Relaxed structures from a DFT study of HNEt2 adsorbed on Ru(0001), with a quarter layer of O in hcp hollows (2×2)

They can include metastable forms and reference structures, such as a clean host or a free molecule. Learned potentials proposed many of the starting structures, and made any amorphous part.

A slab (C4H11NO4Ru64), relaxed in r2SCAN+rVV10 with the first 32 atoms held:
84
Lattice="10.788 0 0 -5.394 9.3427 0 0 0 28" pbc="T T F"
Ru 0 1.557 5
Ru 2.697 1.557 5
Ru 5.394 1.557 5
Ru 8.091 1.557 5
Ru -1.349 3.893 5
Ru 1.349 3.893 5
Ru 4.045 3.893 5
Ru 6.743 3.893 5
Ru -2.697 6.229 5
Ru 0 6.229 5
Ru 2.697 6.229 5
Ru 5.394 6.229 5
Ru -4.045 8.564 5
Ru -1.349 8.564 5
Ru 1.349 8.564 5
Ru 4.045 8.564 5
Ru 1.349 0.779 7.126
Ru 4.045 0.779 7.126
Ru 6.743 0.779 7.126
Ru 9.44 0.779 7.126
Ru 0 3.114 7.126
Ru 2.697 3.114 7.126
Ru 5.394 3.114 7.126
Ru 8.091 3.114 7.126
Ru -1.349 5.45 7.126
Ru 1.349 5.45 7.126
Ru 4.045 5.45 7.126
Ru 6.743 5.45 7.126
Ru -2.697 7.786 7.126
Ru 0 7.786 7.126
Ru 2.697 7.786 7.126
Ru 5.394 7.786 7.126
Ru 0.008 1.553 9.215
Ru 5.398 1.554 9.216
Ru -2.691 6.226 9.21
Ru 2.704 6.224 9.212
Ru 2.701 1.542 9.29
Ru 8.095 1.527 9.267
Ru -1.32 3.903 9.271
Ru 1.337 3.897 9.28
Ru 4.061 3.894 9.279
Ru 6.72 3.908 9.265
Ru 0.002 6.2 9.268
Ru 5.403 6.202 9.264
Ru -4.017 8.576 9.271
Ru -1.373 8.58 9.268
Ru 1.376 8.572 9.265
Ru 4.021 8.576 9.262
Ru 8.092 3.113 11.263
Ru 5.412 3.198 11.35
Ru 1.262 5.419 11.344
Ru 4.138 5.423 11.339
Ru 0.001 7.786 11.263
Ru 5.394 7.786 11.262
Ru 1.425 0.721 11.36
Ru 3.974 0.723 11.357
Ru 6.831 0.721 11.354
Ru 9.353 0.725 11.351
Ru 2.705 3.128 11.383
Ru -0.014 3.199 11.352
Ru -1.266 5.403 11.362
Ru 6.667 5.409 11.357
Ru -2.697 7.87 11.36
Ru 2.697 7.865 11.36
O -0.022 1.534 12.479
O 5.413 1.531 12.483
O -2.692 6.222 12.498
O 2.703 6.213 12.514
H 2.523 4.488 13.585
N 2.749 3.495 13.666
H 4.788 3.935 13.685
H 2.212 0.872 14.006
H 0.744 2.999 13.967
H 4.377 2.41 14.44
C 4.067 3.45 14.353
C 1.679 2.905 14.516
C 1.934 1.461 14.886
H 1.025 1.024 15.3
H 1.578 3.514 15.421
H 2.73 1.356 15.626
H 3.706 5.186 15.597
C 4.089 4.166 15.693
H 5.12 4.23 16.044
H 3.51 3.649 16.46

A slab (C4H11NO4Ru64), relaxed in r2SCAN+rVV10 with the first 32 atoms held:
84
Lattice="10.788 0 0 -5.394 9.3427 0 0 0 28" pbc="T T F"
Ru 0 1.557 5
Ru 2.697 1.557 5
Ru 5.394 1.557 5
Ru 8.091 1.557 5
Ru -1.349 3.893 5
Ru 1.349 3.893 5
Ru 4.045 3.893 5
Ru 6.743 3.893 5
Ru -2.697 6.229 5
Ru 0 6.229 5
Ru 2.697 6.229 5
Ru 5.394 6.229 5
Ru -4.045 8.564 5
Ru -1.349 8.564 5
Ru 1.349 8.564 5
Ru 4.045 8.564 5
Ru 1.349 0.779 7.126
Ru 4.045 0.779 7.126
Ru 6.743 0.779 7.126
Ru 9.44 0.779 7.126
Ru 0 3.114 7.126
Ru 2.697 3.114 7.126
Ru 5.394 3.114 7.126
Ru 8.091 3.114 7.126
Ru -1.349 5.45 7.126
Ru 1.349 5.45 7.126
Ru 4.045 5.45 7.126
Ru 6.743 5.45 7.126
Ru -2.697 7.786 7.126
Ru 0 7.786 7.126
Ru 2.697 7.786 7.126
Ru 5.394 7.786 7.126
Ru 0.007 1.554 9.214
Ru 5.399 1.554 9.215
Ru -2.691 6.225 9.211
Ru 2.704 6.224 9.214
Ru 2.701 1.541 9.28
Ru 8.095 1.527 9.268
Ru -1.32 3.904 9.271
Ru 1.334 3.899 9.28
Ru 4.063 3.896 9.275
Ru 6.72 3.908 9.264
Ru 0.003 6.199 9.27
Ru 5.401 6.202 9.267
Ru -4.017 8.574 9.27
Ru -1.373 8.578 9.268
Ru 1.376 8.574 9.268
Ru 4.02 8.578 9.266
Ru 8.091 3.113 11.263
Ru 5.413 3.198 11.345
Ru 4.132 5.418 11.345
Ru 0 7.786 11.265
Ru 5.393 7.787 11.263
Ru 1.423 0.721 11.352
Ru 3.977 0.723 11.354
Ru 6.825 0.729 11.361
Ru 9.354 0.73 11.356
Ru 2.713 3.115 11.367
Ru -0.013 3.201 11.354
Ru -1.268 5.403 11.363
Ru 1.264 5.417 11.351
Ru 6.666 5.406 11.357
Ru -2.697 7.872 11.36
Ru 2.694 7.873 11.361
O 5.397 1.55 12.499
O -0.016 1.554 12.485
O -2.696 6.225 12.498
O 2.687 6.225 12.502
H 2.094 1.203 13.704
N 2.721 3.228 13.661
H 1.956 3.899 13.736
H 4.198 4.719 13.695
H 4.725 3.135 14.241
C 3.908 3.858 14.301
C 2.307 2.003 14.417
H 0.25 2.571 14.697
H 3.172 1.669 14.996
C 1.095 2.233 15.298
C 3.68 4.327 15.727
H 0.801 1.295 15.773
H 2.849 5.035 15.776
H 1.289 2.968 16.08
H 4.577 4.84 16.076
H 3.481 3.503 16.414

A slab (C4H11NO4Ru64), relaxed in r2SCAN+rVV10 with the first 32 atoms held:
84
Lattice="10.788 0 0 -5.394 9.3427 0 0 0 28" pbc="T T F"
Ru 0 1.557 5
Ru 2.697 1.557 5
Ru 5.394 1.557 5
Ru 8.091 1.557 5
Ru -1.349 3.893 5
Ru 1.349 3.893 5
Ru 4.045 3.893 5
Ru 6.743 3.893 5
Ru -2.697 6.229 5
Ru 0 6.229 5
Ru 2.697 6.229 5
Ru 5.394 6.229 5
Ru -4.045 8.564 5
Ru -1.349 8.564 5
Ru 1.349 8.564 5
Ru 4.045 8.564 5
Ru 1.349 0.779 7.126
Ru 4.045 0.779 7.126
Ru 6.743 0.779 7.126
Ru 9.44 0.779 7.126
Ru 0 3.114 7.126
Ru 2.697 3.114 7.126
Ru 5.394 3.114 7.126
Ru 8.091 3.114 7.126
Ru -1.349 5.45 7.126
Ru 1.349 5.45 7.126
Ru 4.045 5.45 7.126
Ru 6.743 5.45 7.126
Ru -2.697 7.786 7.126
Ru 0 7.786 7.126
Ru 2.697 7.786 7.126
Ru 5.394 7.786 7.126
Ru 0.008 1.553 9.214
Ru 5.4 1.554 9.213
Ru -2.69 6.224 9.21
Ru 2.703 6.223 9.216
Ru 2.7 1.54 9.283
Ru 8.094 1.527 9.269
Ru -1.321 3.904 9.27
Ru 1.336 3.9 9.277
Ru 4.061 3.898 9.275
Ru 6.722 3.908 9.264
Ru 0.004 6.198 9.271
Ru 5.401 6.201 9.268
Ru -4.017 8.575 9.271
Ru -1.374 8.577 9.267
Ru 1.376 8.574 9.268
Ru 4.02 8.578 9.265
Ru 8.091 3.112 11.263
Ru -0.012 3.197 11.349
Ru 5.41 3.195 11.341
Ru 4.135 5.419 11.347
Ru 0 7.786 11.265
Ru 5.394 7.786 11.264
Ru 1.426 0.718 11.356
Ru 3.976 0.72 11.351
Ru 6.825 0.728 11.362
Ru 9.355 0.729 11.356
Ru 2.706 3.126 11.366
Ru -1.265 5.401 11.361
Ru 1.267 5.417 11.354
Ru 6.667 5.406 11.357
Ru -2.697 7.869 11.363
Ru 2.695 7.873 11.36
O -0.004 1.533 12.485
O 5.391 1.54 12.502
O -2.693 6.22 12.498
O 2.699 6.226 12.498
H 3.029 2.073 13.731
N 2.817 3.069 13.66
H 0.746 3.517 13.714
H 4.84 3.629 13.687
H 3.718 4.858 14.247
C 3.95 3.792 14.299
C 1.55 3.303 14.423
H 1.037 1.228 14.686
H 1.686 4.215 15.009
C 1.159 2.126 15.295
C 4.255 3.355 15.721
H 0.2 2.326 15.775
H 4.467 2.284 15.762
H 1.898 1.927 16.072
H 5.144 3.884 16.069
H 3.443 3.579 16.414

A slab (C4H11NO4Ru64), relaxed in r2SCAN+rVV10 with the first 32 atoms held:
84
Lattice="10.788 0 0 -5.394 9.3427 0 0 0 28" pbc="T T F"
Ru 0 1.557 5
Ru 2.697 1.557 5
Ru 5.394 1.557 5
Ru 8.091 1.557 5
Ru -1.349 3.893 5
Ru 1.349 3.893 5
Ru 4.045 3.893 5
Ru 6.743 3.893 5
Ru -2.697 6.229 5
Ru 0 6.229 5
Ru 2.697 6.229 5
Ru 5.394 6.229 5
Ru -4.045 8.564 5
Ru -1.349 8.564 5
Ru 1.349 8.564 5
Ru 4.045 8.564 5
Ru 1.349 0.779 7.126
Ru 4.045 0.779 7.126
Ru 6.743 0.779 7.126
Ru 9.44 0.779 7.126
Ru 0 3.114 7.126
Ru 2.697 3.114 7.126
Ru 5.394 3.114 7.126
Ru 8.091 3.114 7.126
Ru -1.349 5.45 7.126
Ru 1.349 5.45 7.126
Ru 4.045 5.45 7.126
Ru 6.743 5.45 7.126
Ru -2.697 7.786 7.126
Ru 0 7.786 7.126
Ru 2.697 7.786 7.126
Ru 5.394 7.786 7.126
Ru 0.008 1.552 9.214
Ru 5.4 1.554 9.213
Ru -2.69 6.224 9.21
Ru 2.703 6.223 9.216
Ru 2.7 1.54 9.283
Ru 8.094 1.527 9.268
Ru -1.32 3.904 9.27
Ru 1.336 3.9 9.278
Ru 4.061 3.898 9.275
Ru 6.722 3.908 9.263
Ru 0.005 6.198 9.272
Ru 5.402 6.2 9.267
Ru -4.017 8.575 9.271
Ru -1.373 8.576 9.267
Ru 1.375 8.574 9.268
Ru 4.02 8.577 9.265
Ru 3.976 0.719 11.349
Ru 8.091 3.112 11.263
Ru 5.411 3.195 11.341
Ru 4.135 5.42 11.346
Ru 0 7.785 11.265
Ru 5.394 7.786 11.263
Ru 1.425 0.718 11.356
Ru 6.823 0.728 11.363
Ru 9.354 0.728 11.355
Ru 2.708 3.124 11.367
Ru -0.011 3.197 11.35
Ru -1.265 5.401 11.362
Ru 1.267 5.415 11.357
Ru 6.667 5.405 11.356
Ru -2.697 7.869 11.363
Ru 2.695 7.873 11.36
O -0.007 1.531 12.483
O 5.389 1.543 12.504
O -2.693 6.221 12.498
O 2.699 6.227 12.498
H 3.13 2.067 13.708
N 2.855 3.049 13.658
H 4.837 3.746 13.657
H 0.768 3.403 13.764
C 3.954 3.824 14.296
H 3.652 4.873 14.291
C 1.59 3.189 14.448
H 1.183 1.079 14.616
H 1.697 4.073 15.082
C 1.272 1.952 15.265
H 4.614 2.296 15.675
C 4.324 3.349 15.69
H 0.313 2.079 15.771
H 2.035 1.755 16.019
H 5.18 3.926 16.045
H 3.514 3.48 16.409

A slab (C4H11NO4Ru64), relaxed in r2SCAN+rVV10 with the first 32 atoms held:
84
Lattice="10.788 0 0 -5.394 9.3427 0 0 0 28" pbc="T T F"
Ru 0 1.557 5
Ru 2.697 1.557 5
Ru 5.394 1.557 5
Ru 8.091 1.557 5
Ru -1.349 3.893 5
Ru 1.349 3.893 5
Ru 4.045 3.893 5
Ru 6.743 3.893 5
Ru -2.697 6.229 5
Ru 0 6.229 5
Ru 2.697 6.229 5
Ru 5.394 6.229 5
Ru -4.045 8.564 5
Ru -1.349 8.564 5
Ru 1.349 8.564 5
Ru 4.045 8.564 5
Ru 1.349 0.779 7.126
Ru 4.045 0.779 7.126
Ru 6.743 0.779 7.126
Ru 9.44 0.779 7.126
Ru 0 3.114 7.126
Ru 2.697 3.114 7.126
Ru 5.394 3.114 7.126
Ru 8.091 3.114 7.126
Ru -1.349 5.45 7.126
Ru 1.349 5.45 7.126
Ru 4.045 5.45 7.126
Ru 6.743 5.45 7.126
Ru -2.697 7.786 7.126
Ru 0 7.786 7.126
Ru 2.697 7.786 7.126
Ru 5.394 7.786 7.126
Ru 0.007 1.552 9.215
Ru 5.402 1.552 9.217
Ru -2.69 6.224 9.215
Ru 2.704 6.225 9.22
Ru 2.702 1.528 9.273
Ru 8.095 1.528 9.264
Ru -1.32 3.903 9.268
Ru 1.323 3.905 9.267
Ru 4.074 3.903 9.273
Ru 6.717 3.909 9.268
Ru 0.005 6.199 9.271
Ru 5.399 6.199 9.273
Ru -4.016 8.574 9.269
Ru -1.373 8.579 9.269
Ru 1.374 8.573 9.273
Ru 4.019 8.579 9.267
Ru 9.365 0.751 11.342
Ru 2.695 3.114 11.266
Ru 8.092 3.114 11.262
Ru -0.003 7.785 11.266
Ru 5.395 7.79 11.289
Ru 1.436 0.736 11.36
Ru 3.969 0.734 11.364
Ru 6.827 0.735 11.355
Ru -0.002 3.198 11.366
Ru 5.396 3.199 11.364
Ru -1.263 5.398 11.362
Ru 1.269 5.399 11.361
Ru 4.131 5.39 11.361
Ru 6.671 5.4 11.361
Ru -2.688 7.872 11.355
Ru 2.689 7.871 11.375
O 0.008 1.547 12.518
O 5.4 1.549 12.5
O -2.688 6.22 12.496
O 2.702 6.196 12.491
H 5.356 7.965 13.223
H 2.855 8.508 13.607
H 1.714 0.048 14.377
H -3.272 7.669 14.363
C 5.402 8.076 14.4
H 10.116 0.631 14.524
H 7.837 1.453 14.508
H 5.098 7.078 14.73
C 3.077 8.744 14.68
C -3.96 8.41 14.768
N 4.477 9.04 14.839
H 6.548 0.336 14.93
C 7.6 0.563 15.101
H 2.841 7.83 15.233
H -3.863 8.432 15.856
H 7.747 0.802 16.155

The free adsorbate (C4H11N), relaxed in r2SCAN+rVV10:
16
C4H11N
C 1.221 1.164 0.89
C 1.144 0.419 -0.441
N -0.165 0.379 -1.087
C -1.253 -0.179 -0.288
C -1.039 -1.652 0.013
H 0.876 2.195 0.782
H 0.613 0.686 1.66
H 2.25 1.192 1.254
H 1.834 0.876 -1.155
H 1.489 -0.609 -0.305
H -0.417 1.315 -1.381
H -2.167 -0.061 -0.876
H -1.418 0.362 0.658
H -1.923 -2.071 0.496
H -0.849 -2.206 -0.907
H -0.195 -1.81 0.686

A slab (C4H11NO4Ru64), relaxed in rev-vdW-DF2 with the first 32 atoms held:
84
Lattice="10.8452 0 0 -5.4226 9.3922 0 0 0 28.1484" pbc="T T F"
Ru 0 1.565 5.027
Ru 2.711 1.565 5.027
Ru 5.423 1.565 5.027
Ru 8.134 1.565 5.027
Ru -1.356 3.914 5.027
Ru 1.356 3.914 5.027
Ru 4.066 3.914 5.027
Ru 6.779 3.914 5.027
Ru -2.711 6.262 5.027
Ru 0 6.262 5.027
Ru 2.711 6.262 5.027
Ru 5.423 6.262 5.027
Ru -4.066 8.609 5.027
Ru -1.356 8.609 5.027
Ru 1.356 8.609 5.027
Ru 4.066 8.609 5.027
Ru 1.356 0.783 7.164
Ru 4.066 0.783 7.164
Ru 6.779 0.783 7.164
Ru 9.49 0.783 7.164
Ru 0 3.131 7.164
Ru 2.711 3.131 7.164
Ru 5.423 3.131 7.164
Ru 8.134 3.131 7.164
Ru -1.356 5.479 7.164
Ru 1.356 5.479 7.164
Ru 4.066 5.479 7.164
Ru 6.779 5.479 7.164
Ru -2.711 7.827 7.164
Ru 0 7.827 7.164
Ru 2.711 7.827 7.164
Ru 5.423 7.827 7.164
Ru 8.137 1.537 9.314
Ru 0.007 1.561 9.266
Ru 2.714 1.552 9.336
Ru 5.426 1.563 9.266
Ru -1.329 3.924 9.317
Ru 1.346 3.917 9.328
Ru 4.08 3.915 9.326
Ru 6.758 3.927 9.311
Ru 0.001 6.235 9.315
Ru 5.431 6.237 9.311
Ru -2.705 6.259 9.262
Ru 2.718 6.257 9.263
Ru -4.041 8.621 9.317
Ru -1.378 8.625 9.315
Ru 1.381 8.617 9.312
Ru 4.044 8.62 9.31
Ru 8.134 3.129 11.325
Ru 0 7.828 11.326
Ru 5.422 7.828 11.324
Ru 1.429 0.726 11.417
Ru 3.997 0.729 11.416
Ru 6.864 0.727 11.415
Ru 9.403 0.731 11.412
Ru 2.72 3.144 11.449
Ru -0.015 3.213 11.411
Ru 5.441 3.211 11.406
Ru -1.276 5.433 11.421
Ru 6.704 5.439 11.415
Ru 1.27 5.45 11.403
Ru 4.156 5.454 11.397
Ru -2.713 7.909 11.419
Ru 2.709 7.904 11.421
O -0.021 1.543 12.546
O 5.438 1.542 12.551
O 2.716 6.244 12.581
O -2.708 6.255 12.565
N 2.767 3.51 13.746
H 4.793 4.043 13.723
H 2.485 4.498 13.66
H 2.304 0.836 14.063
H 0.78 2.921 14.071
C 4.1 3.537 14.417
H 4.46 2.506 14.518
C 1.733 2.861 14.609
C 2.052 1.421 14.963
H 1.171 0.954 15.426
H 1.62 3.462 15.528
H 3.686 5.293 15.635
H 2.891 1.336 15.669
C 4.111 4.283 15.746
H 5.152 4.395 16.083
H 3.56 3.757 16.538

A slab (C4H11NO4Ru64), relaxed in vdW-DF2 with the first 32 atoms held:
84
Lattice="11.1785 0 0 -5.5893 9.6809 0 0 0 29.0136" pbc="T T F"
Ru 0 1.613 5.181
Ru 2.795 1.613 5.181
Ru 5.589 1.613 5.181
Ru 8.384 1.613 5.181
Ru -1.398 4.034 5.181
Ru 1.398 4.034 5.181
Ru 4.191 4.034 5.181
Ru 6.987 4.034 5.181
Ru -2.795 6.455 5.181
Ru 0 6.455 5.181
Ru 2.795 6.455 5.181
Ru 5.589 6.455 5.181
Ru -4.191 8.874 5.181
Ru -1.398 8.874 5.181
Ru 1.398 8.874 5.181
Ru 4.191 8.874 5.181
Ru 1.398 0.807 7.384
Ru 4.191 0.807 7.384
Ru 6.987 0.807 7.384
Ru 9.782 0.807 7.384
Ru 0 3.227 7.384
Ru 2.795 3.227 7.384
Ru 5.589 3.227 7.384
Ru 8.384 3.227 7.384
Ru -1.398 5.647 7.384
Ru 1.398 5.647 7.384
Ru 4.191 5.647 7.384
Ru 6.987 5.647 7.384
Ru -2.795 8.068 7.384
Ru 0 8.068 7.384
Ru 2.795 8.068 7.384
Ru 5.589 8.068 7.384
Ru 0.006 1.61 9.541
Ru 5.593 1.61 9.542
Ru -2.789 6.452 9.537
Ru 2.8 6.45 9.54
Ru 2.798 1.599 9.631
Ru 8.387 1.578 9.604
Ru -1.367 4.047 9.605
Ru 1.386 4.038 9.62
Ru 4.206 4.036 9.62
Ru 6.961 4.051 9.598
Ru 0.001 6.422 9.604
Ru 5.597 6.424 9.601
Ru -4.161 8.889 9.606
Ru -1.426 8.893 9.604
Ru 1.428 8.885 9.604
Ru 4.162 8.888 9.599
Ru 8.383 3.225 11.664
Ru 0 8.068 11.666
Ru 5.587 8.068 11.664
Ru 1.485 0.739 11.771
Ru 4.109 0.744 11.773
Ru 7.086 0.743 11.774
Ru 9.682 0.747 11.77
Ru 2.8 3.238 11.799
Ru -0.018 3.327 11.762
Ru 5.61 3.326 11.756
Ru -1.304 5.593 11.776
Ru 1.297 5.612 11.758
Ru 4.299 5.612 11.752
Ru 6.9 5.601 11.77
Ru -2.796 8.165 11.774
Ru 2.792 8.161 11.779
O -0.016 1.597 12.889
O 5.603 1.598 12.895
O -2.79 6.448 12.909
O 2.8 6.43 12.921
N 2.828 3.603 14.244
H 2.579 4.59 14.153
H 4.874 4.081 14.26
H 0.816 3.047 14.526
H 2.265 0.919 14.594
C 4.174 3.584 14.932
H 4.499 2.549 15.018
C 1.74 2.976 15.093
C 2.015 1.518 15.472
H 1.116 1.091 15.921
H 1.613 3.579 15.999
H 2.83 1.424 16.193
H 3.827 5.329 16.197
C 4.203 4.306 16.291
H 5.236 4.361 16.64
H 3.619 3.792 17.055
